Relaxed structures: P63/mcm Y5Si3(10-10) on P63/mmc Ti2AlN(0001)

2 cells of Y5Si3(10-10) on 14 of Ti2AlN(0001), with [1-21-3] along [01-10]; the film is strained by +2.6% and −2.8% in the plane and +0.4% along its normal. The learned potential PET-MAD placed the film on the substrate, for up to three pairs of terminations. DFT then relaxed up to 6 Å on each side of the interface, with the rest of the substrate held and the rest of the film rigid, and the same atoms of each slab alone.

The interface (28 Al, 28 N, 24 Si, 56 Ti and 40 Y atoms), relaxed in r2SCAN+rVV10:
176
Lattice="-8.9254 -5.1531 0 2.9751 -10.3062 0 0 0 40.32" pbc="T T F"
Al -5.949 -13.745 6.987
Al -4.462 -11.168 6.987
Al -1.486 -11.168 6.987
Al -5.949 -8.591 6.987
Al -2.974 -8.591 6.987
Al 0.001 -8.591 6.987
Al -7.437 -6.015 6.987
Al -4.462 -6.015 6.987
Al -1.486 -6.015 6.987
Al 1.489 -6.015 6.987
Al -5.949 -3.438 6.987
Al -2.974 -3.438 6.987
Al 0.001 -3.438 6.987
Al -1.486 -0.862 6.987
Ti -5.95 -12.025 9.215
Ti -2.975 -12.025 9.215
Ti -7.438 -9.448 9.215
Ti -4.463 -9.448 9.215
Ti -1.488 -9.448 9.215
Ti 1.487 -9.448 9.215
Ti -5.95 -6.872 9.215
Ti -2.975 -6.872 9.215
Ti 0 -6.872 9.215
Ti -7.438 -4.295 9.215
Ti -4.463 -4.295 9.215
Ti -1.488 -4.295 9.215
Ti -2.975 -1.719 9.215
Ti 0 -1.719 9.215
N -4.464 -12.882 10.386
N -1.489 -12.882 10.386
N -5.951 -10.305 10.386
N -2.976 -10.305 10.386
N -0.001 -10.305 10.386
N 2.974 -10.305 10.386
N -7.439 -7.729 10.386
N -4.464 -7.729 10.386
N -1.489 -7.729 10.386
N 1.486 -7.729 10.386
N -5.951 -5.152 10.386
N -2.976 -5.152 10.386
N -0.001 -5.152 10.386
N -1.489 -2.576 10.386
Ti -5.951 -13.741 11.548
Ti -4.464 -11.165 11.548
Ti -1.488 -11.165 11.548
Ti -5.951 -8.588 11.548
Ti -2.976 -8.588 11.548
Ti -0.001 -8.588 11.548
Ti -7.439 -6.012 11.548
Ti -4.464 -6.012 11.548
Ti -1.489 -6.012 11.548
Ti 1.487 -6.012 11.548
Ti -5.951 -3.435 11.548
Ti -2.976 -3.435 11.548
Ti -0.001 -3.435 11.548
Ti -1.489 -0.859 11.548
Al -5.95 -12.024 13.754
Al -2.975 -12.024 13.754
Al -7.438 -9.447 13.754
Al -4.463 -9.447 13.754
Al -1.488 -9.447 13.754
Al 1.488 -9.447 13.754
Al -5.95 -6.871 13.754
Al -2.975 -6.871 13.754
Al 0 -6.871 13.754
Al -7.438 -4.294 13.754
Al -4.463 -4.294 13.754
Al -1.488 -4.294 13.754
Al -2.975 -1.718 13.754
Al 0 -1.718 13.754
Ti -5.955 -13.735 15.978
Ti -2.966 -13.722 15.973
Ti -4.459 -11.162 16.004
Ti -1.483 -11.158 16.032
Ti -5.948 -8.584 15.975
Ti -2.978 -8.595 16
Ti -0.006 -8.605 16.001
Ti -7.447 -6.009 15.96
Ti -4.455 -6.006 15.978
Ti -1.488 -6.02 15.978
Ti 1.494 -6.016 15.98
Ti -2.976 -3.419 16.004
Ti -0.016 -3.433 15.984
Ti -1.503 -0.869 16.009
N -4.455 -12.865 17.149
N -7.433 -7.712 17.103
N 0.002 -5.16 17.141
N -5.948 -5.141 17.119
N -0.014 -0.021 17.142
N -1.49 -12.872 17.169
N -5.971 -10.314 17.155
N -2.985 -10.29 17.212
N -0.009 -10.322 17.211
N -4.469 -7.721 17.158
N -1.493 -7.737 17.152
N 1.499 -7.736 17.151
N -2.967 -5.149 17.15
N -1.498 -2.582 17.194
Ti -4.482 -14.584 18.198
Ti -5.946 -12.031 18.346
Ti 1.482 -9.484 18.304
Ti -7.458 -9.417 18.252
Ti -4.508 -9.432 18.307
Ti -2.97 -6.864 18.311
Ti 0.031 -6.883 18.27
Ti -5.965 -6.836 18.274
Ti -4.46 -4.296 18.296
Ti -1.485 -4.343 18.302
Ti 0.02 -1.751 18.318
Ti -2.984 -12.022 18.358
Ti -1.507 -9.403 18.366
Ti -2.986 -1.737 18.441
Si 1.489 -5.739 20.311
Si -3.241 -8.623 20.355
Si -4.79 -2.873 20.439
Si -1.152 -0.79 20.379
Y -7.304 -4.559 20.949
Y -4.347 -5.898 21.038
Y -1.196 -6.813 21.053
Y -4.554 -11.193 21.23
Y 1.672 -8.339 21.171
Y -7.124 -8.063 21.16
Y -0.972 -10.571 21.343
Y -1.92 -3.366 21.288
Si -5.325 -13.345 23.304
Si -0.225 -8.454 23.347
Y -3.505 -8.44 23.283
Si -6.222 -5.947 23.269
Y 1.01 -5.668 23.295
Si -2.492 -5.572 23.318
Y -5.066 -3.111 23.284
Y -0.585 -0.705 23.279
Y -4.637 -11.209 25.024
Y -0.926 -10.624 25.039
Y -6.855 -8.054 25.024
Y -1.683 -3.475 25.026
Y 1.665 -8.334 25.674
Y -1.311 -7.047 25.731
Y -4.285 -5.758 25.674
Y -7.261 -4.47 25.731
Si -1.87 -13.094 26.154
Si -3.731 -8.725 26.151
Si 1.105 -5.364 26.154
Si -0.756 -0.996 26.151
Si -5.211 -12.59 27.691
Si -0.382 -9.23 27.686
Si -6.332 -6.653 27.686
Si -2.236 -4.86 27.691
Y -2.796 -10.909 28.111
Y 0.179 -3.179 28.111
Y -5.775 -9.625 28.166
Y -2.8 -1.895 28.166
Y 2.777 -9.906 28.8
Y -3.174 -7.33 28.8
Y 0.548 -6.761 28.803
Y -5.402 -4.184 28.803
Si -1.707 -12.391 30.59
Y -5.032 -12.275 30.556
Y -0.566 -9.551 30.556
Si -3.898 -9.432 30.588
Y -6.517 -6.975 30.556
Si 1.268 -4.661 30.59
Y -2.057 -4.546 30.556
Si -0.923 -1.702 30.588
Y 2.778 -9.86 32.51
Y -3.172 -7.283 32.51
Y 0.545 -6.812 32.511
Y -5.405 -4.236 32.511
Y -5.776 -9.626 32.9
Y -2.801 -1.896 32.9
Y -2.801 -10.91 32.98
Y 0.174 -3.181 32.98
Si -5.237 -12.423 33.366
Si -0.37 -9.406 33.368
Si -6.321 -6.83 33.368
Si -2.262 -4.693 33.366

The strained slab of P63/mcm Y5Si3(10-10) alone (24 Si and 40 Y atoms), relaxed in r2SCAN+rVV10:
64
Lattice="-8.9254 -5.1531 0 2.9751 -10.3062 0 0 0 25.92" pbc="T T F"
Si -2.122 -13.142 6.501
Si -3.934 -8.425 6.505
Si 0.847 -5.411 6.5
Si -0.956 -0.696 6.505
Y -1.407 -7.108 6.91
Y -7.356 -4.528 6.91
Y 1.653 -8.175 7.057
Y -4.298 -5.6 7.062
Y -4.458 -11.191 7.337
Y -1.486 -3.461 7.337
Y -0.791 -10.721 7.387
Y -6.745 -8.144 7.387
Si -5.377 -13.286 9.31
Si -0.226 -8.471 9.318
Y -3.573 -8.385 9.316
Si -6.178 -5.894 9.319
Si -2.401 -5.557 9.31
Y 0.886 -5.622 9.318
Y -5.064 -3.044 9.318
Y -0.598 -0.654 9.316
Y -4.716 -11.157 11.067
Y -0.974 -10.567 11.08
Y -6.925 -7.99 11.08
Y -1.741 -3.427 11.067
Y 1.636 -8.294 11.716
Y -4.314 -5.718 11.716
Y -1.34 -7.006 11.774
Y -7.291 -4.43 11.774
Si -1.899 -13.054 12.196
Si -3.76 -8.685 12.194
Si 1.076 -5.324 12.196
Si -0.785 -0.956 12.194
Si -5.241 -12.55 13.733
Si -0.411 -9.189 13.729
Si -6.361 -6.613 13.729
Si -2.266 -4.82 13.733
Y -2.826 -10.868 14.154
Y -5.805 -9.584 14.209
Y 0.149 -3.139 14.154
Y -2.829 -1.855 14.209
Y 2.747 -9.866 14.843
Y -3.203 -7.29 14.843
Y 0.519 -6.72 14.846
Y -5.432 -4.144 14.846
Si -1.736 -12.35 16.632
Y -5.061 -12.235 16.599
Y -0.596 -9.511 16.599
Si -3.928 -9.392 16.631
Y -6.546 -6.934 16.599
Si 1.239 -4.621 16.632
Y -2.086 -4.506 16.599
Si -0.952 -1.662 16.631
Y 2.749 -9.82 18.552
Y -3.202 -7.243 18.552
Y 0.516 -6.772 18.554
Y -5.434 -4.196 18.554
Y -5.805 -9.586 18.942
Y -2.83 -1.856 18.942
Y -2.83 -10.87 19.023
Y 0.145 -3.14 19.023
Si -5.266 -12.383 19.409
Si -0.4 -9.366 19.411
Si -6.35 -6.79 19.411
Si -2.291 -4.653 19.409

The interface (28 Al, 28 N, 24 Si, 56 Ti and 40 Y atoms), relaxed in r2SCAN+rVV10:
176
Lattice="-8.9254 -5.1531 0 2.9751 -10.3062 0 0 0 40.32" pbc="T T F"
Al -5.949 -13.745 7.044
Al -4.462 -11.168 7.044
Al -1.486 -11.168 7.044
Al -5.949 -8.591 7.044
Al -2.974 -8.591 7.044
Al 0.001 -8.591 7.044
Al -7.437 -6.015 7.044
Al -4.462 -6.015 7.044
Al -1.486 -6.015 7.044
Al 1.489 -6.015 7.044
Al -5.949 -3.438 7.044
Al -2.974 -3.438 7.044
Al 0.001 -3.438 7.044
Al -1.486 -0.862 7.044
Ti -5.95 -12.025 9.272
Ti -2.975 -12.025 9.272
Ti -7.438 -9.448 9.272
Ti -4.463 -9.448 9.272
Ti -1.488 -9.448 9.272
Ti 1.487 -9.448 9.272
Ti -5.95 -6.872 9.272
Ti -2.975 -6.872 9.272
Ti 0 -6.872 9.272
Ti -7.438 -4.295 9.272
Ti -4.463 -4.295 9.272
Ti -1.488 -4.295 9.272
Ti -2.975 -1.719 9.272
Ti 0 -1.719 9.272
N -4.464 -12.882 10.443
N -1.489 -12.882 10.443
N -5.951 -10.305 10.443
N -2.976 -10.305 10.443
N -0.001 -10.305 10.443
N 2.974 -10.305 10.443
N -7.439 -7.729 10.443
N -4.464 -7.729 10.443
N -1.489 -7.729 10.443
N 1.486 -7.729 10.443
N -5.951 -5.152 10.443
N -2.976 -5.152 10.443
N -0.001 -5.152 10.443
N -1.489 -2.576 10.443
Ti -5.951 -13.741 11.604
Ti -4.464 -11.165 11.604
Ti -1.488 -11.165 11.604
Ti -5.951 -8.588 11.604
Ti -2.976 -8.588 11.604
Ti -0.001 -8.588 11.604
Ti -7.439 -6.012 11.604
Ti -4.464 -6.012 11.604
Ti -1.489 -6.012 11.604
Ti 1.487 -6.012 11.604
Ti -5.951 -3.435 11.604
Ti -2.976 -3.435 11.604
Ti -0.001 -3.435 11.604
Ti -1.489 -0.859 11.604
Al -5.95 -12.024 13.811
Al -2.975 -12.024 13.811
Al -7.438 -9.447 13.811
Al -4.463 -9.447 13.811
Al -1.488 -9.447 13.811
Al 1.488 -9.447 13.811
Al -5.95 -6.871 13.811
Al -2.975 -6.871 13.811
Al 0 -6.871 13.811
Al -7.438 -4.294 13.811
Al -4.463 -4.294 13.811
Al -1.488 -4.294 13.811
Al -2.975 -1.718 13.811
Al 0 -1.718 13.811
Ti -4.482 -11.179 16.031
Ti -1.476 -11.165 16.03
Ti -5.963 -8.568 16.049
Ti -2.955 -8.584 16.015
Ti 0.019 -8.618 16.043
Ti -4.459 -6.009 16.047
Ti -1.474 -6.001 16.037
Ti 1.504 -6.013 16.05
Ti -5.96 -3.448 16.038
Ti -5.947 -13.745 16.078
Ti -7.423 -6.018 16.091
Ti -2.949 -3.432 16.051
Ti 0.006 -3.421 16.086
Ti -1.473 -0.866 16.073
N -4.469 -12.881 17.225
N -5.96 -10.31 17.211
N -2.975 -10.311 17.158
N 0.004 -10.32 17.229
N -1.47 -7.763 17.18
N -4.442 -7.716 17.158
N 1.512 -7.731 17.234
N -5.938 -5.151 17.237
N -2.953 -5.158 17.188
N 0.01 -5.139 17.186
N -4.463 -2.583 17.174
N -7.405 -7.722 17.288
N -1.481 -2.575 17.269
N -0.001 -0.005 17.256
Ti -4.451 -9.443 18.227
Ti -2.96 -12.019 18.288
Ti -2.92 -6.882 18.347
Ti 0.005 -6.888 18.276
Ti -4.437 -4.284 18.326
Ti -4.481 -14.592 18.425
Ti -0.017 -12.03 18.361
Ti -7.399 -9.469 18.383
Ti -1.511 -9.48 18.39
Ti 1.475 -9.417 18.424
Ti -1.504 -4.314 18.435
Ti 0.032 -1.723 18.425
Ti -5.944 -12.016 18.48
Ti -5.895 -6.846 18.466
Si -5.974 -13.641 20.542
Si -0.575 -8.45 20.499
Si -7.241 -5.857 20.535
Si -3.276 -5.524 20.521
Y -2.787 -13.537 20.821
Y -4.127 -8.423 20.762
Y 0.02 -5.62 20.815
Y 1.588 -11.04 20.897
Y -5.38 -11.283 22.217
Y -1.598 -10.594 22.235
Y -7.536 -8.065 22.265
Y -2.534 -3.496 22.367
Y 0.982 -8.326 23.032
Y -5.028 -5.83 23.036
Y -2.043 -7.058 23.111
Y -5.016 -14.856 23.173
Si -2.594 -13.076 23.545
Si -4.465 -8.812 23.505
Si 0.426 -5.358 23.556
Si -1.555 -1.038 23.618
Si -5.933 -12.599 25.012
Si -1.088 -9.272 25
Si -7.032 -6.72 25.021
Si -2.981 -4.887 25.024
Y -0.554 -12.231 25.512
Y -3.526 -10.939 25.457
Y -6.504 -9.655 25.512
Y -0.55 -3.209 25.457
Y 2.049 -9.942 26.152
Y -3.901 -7.366 26.152
Y -0.175 -6.786 26.156
Y -6.126 -4.209 26.156
Si -2.404 -12.37 27.935
Y -5.755 -12.296 27.935
Y -1.294 -9.586 27.934
Si -4.652 -9.508 27.933
Y -7.244 -7.009 27.934
Y -2.78 -4.567 27.935
Si 0.571 -4.641 27.935
Si -1.677 -1.778 27.933
Y 2.055 -9.951 29.703
Y -3.896 -7.375 29.703
Y -0.173 -6.779 29.704
Y -6.123 -4.202 29.704
Y -0.55 -12.228 30.338
Y -6.5 -9.652 30.338
Y -3.526 -10.942 30.407
Y -0.551 -3.212 30.407
Si -5.944 -12.623 30.824
Si -1.114 -9.254 30.823
Si -7.064 -6.678 30.823
Si -2.969 -4.894 30.824
Si -2.573 -13.111 32.443
Si -4.475 -8.777 32.443
Si 0.402 -5.381 32.443
Si -1.5 -1.047 32.443
Y -5.01 -14.805 32.723
Y -2.035 -7.076 32.723
Y 0.937 -8.367 32.758
Y -5.013 -5.791 32.758
Y -5.433 -11.267 33.343
Y -1.631 -10.607 33.341
Y -7.582 -8.03 33.341
Y -2.458 -3.537 33.343

The strained slab of P63/mcm Y5Si3(10-10) alone (24 Si and 40 Y atoms), relaxed in r2SCAN+rVV10:
64
Lattice="-8.9254 -5.1531 0 2.9751 -10.3062 0 0 0 25.92" pbc="T T F"
Y -3.522 -8.406 6.518
Y -0.209 -5.805 6.516
Y 1.739 -10.822 6.609
Y -5.475 -3.382 6.609
Si -5.438 -13.761 6.816
Si -0.663 -8.585 6.794
Si -7.225 -5.595 6.814
Si -3.068 -5.625 6.793
Y -5.129 -11.348 8.301
Y -7.532 -8.01 8.3
Y -1.422 -10.678 8.445
Y -2.31 -3.53 8.444
Y 1.161 -8.314 9.014
Y -4.894 -5.892 9.012
Y -1.866 -7.104 9.231
Si -4.281 -8.838 9.36
Si 0.548 -5.368 9.358
Y -7.816 -4.526 9.402
Si -2.38 -13.17 9.472
Si -1.353 -1.039 9.472
Si -5.807 -12.591 11.057
Si -0.888 -9.3 11.064
Si -6.847 -6.769 11.057
Si -2.842 -4.907 11.063
Y -3.352 -10.967 11.465
Y -6.331 -9.683 11.52
Y -0.377 -3.237 11.465
Y -3.356 -1.953 11.52
Y 2.222 -9.97 12.159
Y -3.728 -7.394 12.159
Y -0.002 -6.814 12.163
Y -5.953 -4.237 12.163
Si -2.231 -12.398 13.942
Y -5.582 -12.324 13.942
Y -1.121 -9.614 13.942
Si -4.478 -9.536 13.941
Y -7.071 -7.037 13.942
Si 0.744 -4.669 13.942
Y -2.607 -4.595 13.942
Si -1.503 -1.806 13.941
Y 2.228 -9.979 15.71
Y -3.722 -7.403 15.71
Y 0 -6.807 15.711
Y -5.95 -4.231 15.711
Y -6.327 -9.68 16.345
Y -3.352 -1.95 16.345
Y -3.353 -10.97 16.415
Y -0.378 -3.24 16.415
Si -5.771 -12.651 16.831
Si -0.941 -9.283 16.831
Si -6.891 -6.706 16.831
Si -2.796 -4.922 16.831
Si -2.4 -13.139 18.45
Si -4.302 -8.805 18.45
Si 0.575 -5.409 18.45
Si -1.327 -1.075 18.45
Y -1.861 -7.104 18.73
Y -7.812 -4.527 18.73
Y 1.111 -8.395 18.765
Y -4.84 -5.819 18.765
Y -1.458 -10.635 19.348
Y -7.408 -8.058 19.348
Y -5.26 -11.295 19.35
Y -2.284 -3.566 19.35

The interface (28 Al, 28 N, 24 Si, 56 Ti and 40 Y atoms), relaxed in r2SCAN+rVV10:
176
Lattice="-8.9254 -5.1531 0 2.9751 -10.3062 0 0 0 40.32" pbc="T T F"
Al -5.949 -13.745 6.884
Al -4.462 -11.168 6.884
Al -1.486 -11.168 6.884
Al -5.949 -8.591 6.884
Al -2.974 -8.591 6.884
Al 0.001 -8.591 6.884
Al -7.437 -6.015 6.884
Al -4.462 -6.015 6.884
Al -1.486 -6.015 6.884
Al 1.489 -6.015 6.884
Al -5.949 -3.438 6.884
Al -2.974 -3.438 6.884
Al 0.001 -3.438 6.884
Al -1.486 -0.862 6.884
Ti -5.95 -12.025 9.112
Ti -2.975 -12.025 9.112
Ti -7.438 -9.448 9.112
Ti -4.463 -9.448 9.112
Ti -1.488 -9.448 9.112
Ti 1.487 -9.448 9.112
Ti -5.95 -6.872 9.112
Ti -2.975 -6.872 9.112
Ti 0 -6.872 9.112
Ti -7.438 -4.295 9.112
Ti -4.463 -4.295 9.112
Ti -1.488 -4.295 9.112
Ti -2.975 -1.719 9.112
Ti 0 -1.719 9.112
N -4.464 -12.882 10.283
N -1.489 -12.882 10.283
N -5.951 -10.305 10.283
N -2.976 -10.305 10.283
N -0.001 -10.305 10.283
N 2.974 -10.305 10.283
N -7.439 -7.729 10.283
N -4.464 -7.729 10.283
N -1.489 -7.729 10.283
N 1.486 -7.729 10.283
N -5.951 -5.152 10.283
N -2.976 -5.152 10.283
N -0.001 -5.152 10.283
N -1.489 -2.576 10.283
Ti -5.951 -13.741 11.445
Ti -4.464 -11.165 11.445
Ti -1.488 -11.165 11.445
Ti -5.951 -8.588 11.445
Ti -2.976 -8.588 11.445
Ti -0.001 -8.588 11.445
Ti -7.439 -6.012 11.445
Ti -4.464 -6.012 11.445
Ti -1.489 -6.012 11.445
Ti 1.487 -6.012 11.445
Ti -5.951 -3.435 11.445
Ti -2.976 -3.435 11.445
Ti -0.001 -3.435 11.445
Ti -1.489 -0.859 11.445
Al -5.95 -12.024 13.651
Al -2.975 -12.024 13.651
Al -7.438 -9.447 13.651
Al -4.463 -9.447 13.651
Al -1.488 -9.447 13.651
Al 1.488 -9.447 13.651
Al -5.95 -6.871 13.651
Al -2.975 -6.871 13.651
Al 0 -6.871 13.651
Al -7.438 -4.294 13.651
Al -4.463 -4.294 13.651
Al -1.488 -4.294 13.651
Al -2.975 -1.718 13.651
Al 0 -1.718 13.651
Ti -5.949 -8.58 15.841
Ti -5.954 -13.745 15.924
Ti -4.473 -11.198 15.855
Ti 1.486 -11.16 15.898
Ti -1.463 -11.148 15.9
Ti -2.939 -8.592 15.889
Ti -0.017 -8.595 15.939
Ti -7.435 -6.008 15.895
Ti -4.476 -6.007 15.908
Ti -1.502 -6.014 15.886
Ti 1.489 -6.044 15.869
Ti -5.959 -3.465 15.895
Ti -2.979 -3.45 15.893
Ti -0.021 -3.437 15.858
N -5.949 -10.342 16.995
N -2.944 -10.305 17.011
N -7.441 -7.729 17.012
N -4.465 -7.734 17.006
N -0.013 -5.157 17.005
N -4.459 -2.595 17.035
N -4.491 -12.907 17.06
N -0.007 -10.292 17.11
N -1.491 -7.743 17.11
N 1.491 -7.716 17.081
N -5.951 -5.172 17.106
N -2.975 -5.149 17.079
N -1.499 -2.583 17.057
N 0.003 -0.014 17.081
Ti -7.431 -9.468 18.046
Ti -4.46 -9.475 18.039
Ti -2.999 -12.031 18.075
Ti 1.501 -9.43 18.218
Ti -3.004 -6.887 18.187
Ti -0.019 -6.825 18.189
Ti -1.461 -4.289 18.249
Ti -2.992 -1.729 18.207
Ti 0.006 -1.742 18.2
Ti -5.939 -12.009 18.321
Ti -5.964 -6.925 18.258
Ti -7.435 -4.34 18.275
Ti -4.426 -4.279 18.25
Ti -1.504 -9.449 18.435
Si -7.584 -6.247 20.28
Si -2.895 -3.395 20.309
Y -4.368 -8.716 20.742
Y -2.329 -11.818 20.756
Y 1.312 -11.087 20.805
Y 0.852 -3.948 20.755
Y 0.821 -7.638 21.136
Y -2.016 -6.115 21.094
Y -5.031 -13.715 21.25
Y -5.161 -5.218 21.227
Si -1.544 -9.283 21.67
Si -5.746 -10.969 21.769
Si -4.091 -7.173 23.237
Si -0.036 -5.348 23.243
Si -2.834 -13.212 23.279
Si 1.963 -9.771 23.3
Y -3.597 -10.276 23.731
Y -0.544 -11.273 23.768
Y -6.503 -8.86 23.772
Y -0.599 -2.453 23.84
Y -1.117 -7.812 24.276
Y -7.009 -5.263 24.328
Y -3.295 -4.62 24.315
Y -6.307 -12.374 24.369
Y -2.839 -12.775 26.154
Si -5.439 -10.272 26.154
Y 1.622 -10.064 26.154
Si -1.736 -9.986 26.153
Y -4.329 -7.488 26.154
Si -7.686 -7.41 26.153
Y 0.136 -5.045 26.154
Si -2.464 -2.543 26.154
Y -6.183 -12.416 27.934
Y -0.979 -7.85 27.934
Y -6.929 -5.274 27.934
Y -3.208 -4.686 27.934
Y -0.612 -11.42 28.631
Y -3.586 -10.131 28.573
Y -6.562 -8.844 28.631
Y -0.611 -2.402 28.573
Si -3.061 -13.07 29.027
Si 1.828 -9.763 29.027
Si -4.122 -7.187 29.027
Si -0.086 -5.341 29.027
Si -5.623 -11.024 30.666
Si -1.541 -9.243 30.67
Si -7.492 -6.667 30.67
Si -2.647 -3.294 30.666
Y 0.877 -7.547 30.843
Y -5.074 -4.971 30.843
Y -5.077 -14.003 31.12
Y -2.102 -6.273 31.12
Y -2.508 -11.704 31.677
Y 1.27 -11.131 31.676
Y -4.68 -8.554 31.676
Y 0.467 -3.974 31.677
Si -3.144 -13.785 33.317
Si 1.91 -9.053 33.319
Si -4.04 -6.477 33.319
Si -0.168 -6.056 33.317
Y -6.184 -11.552 33.508
Y -0.99 -8.711 33.508
Y -6.941 -6.134 33.508
Y -3.209 -3.822 33.508

The strained slab of P63/mcm Y5Si3(10-10) alone (24 Si and 40 Y atoms), relaxed in r2SCAN+rVV10:
64
Lattice="-8.9254 -5.1531 0 2.9751 -10.3062 0 0 0 25.92" pbc="T T F"
Y -2.796 -11.735 6.589
Y 1.005 -11.026 6.599
Y -4.945 -8.441 6.6
Y 0.188 -4.011 6.588
Y -5.179 -14.232 7.177
Y 0.896 -7.45 7.159
Y -2.202 -6.5 7.178
Y -5.051 -4.866 7.157
Si -7.415 -6.811 7.449
Si -5.562 -11.067 7.477
Si -1.467 -9.386 7.451
Si -2.576 -3.347 7.485
Si -3.191 -13.115 9.102
Si 1.618 -9.727 9.108
Si -4.33 -7.15 9.11
Si -0.216 -5.385 9.102
Y -0.714 -11.579 9.537
Y -6.664 -9.002 9.541
Y -3.604 -10.066 9.57
Y -0.626 -2.334 9.569
Y -6.125 -12.498 10.204
Y -0.907 -7.953 10.208
Y -6.858 -5.376 10.207
Y -3.15 -4.77 10.207
Y -2.864 -12.835 11.996
Si -5.464 -10.332 11.996
Y 1.597 -10.124 11.996
Si -1.761 -10.047 11.995
Si -7.711 -7.47 11.995
Y -4.353 -7.548 11.996
Y 0.111 -5.105 11.996
Si -2.489 -2.603 11.996
Y -6.207 -12.476 13.776
Y -1.003 -7.91 13.776
Y -6.954 -5.334 13.776
Y -3.232 -4.747 13.776
Y -3.611 -10.191 14.415
Y -0.636 -2.462 14.415
Y -0.637 -11.48 14.473
Y -6.587 -8.904 14.473
Si -3.085 -13.131 14.868
Si 1.803 -9.824 14.869
Si -4.147 -7.247 14.869
Si -0.11 -5.401 14.868
Si -5.647 -11.084 16.508
Si -1.566 -9.303 16.512
Si -7.516 -6.727 16.512
Si -2.672 -3.354 16.508
Y 0.852 -7.607 16.685
Y -5.098 -5.031 16.685
Y -5.102 -14.063 16.962
Y -2.127 -6.334 16.962
Y -2.532 -11.764 17.519
Y 1.246 -11.191 17.518
Y -4.705 -8.614 17.518
Y 0.443 -4.034 17.519
Si -3.168 -13.846 19.159
Si 1.886 -9.113 19.161
Si -4.065 -6.537 19.161
Si -0.193 -6.116 19.159
Y -6.209 -11.612 19.35
Y -1.015 -8.771 19.35
Y -6.965 -6.194 19.35
Y -3.234 -3.882 19.35
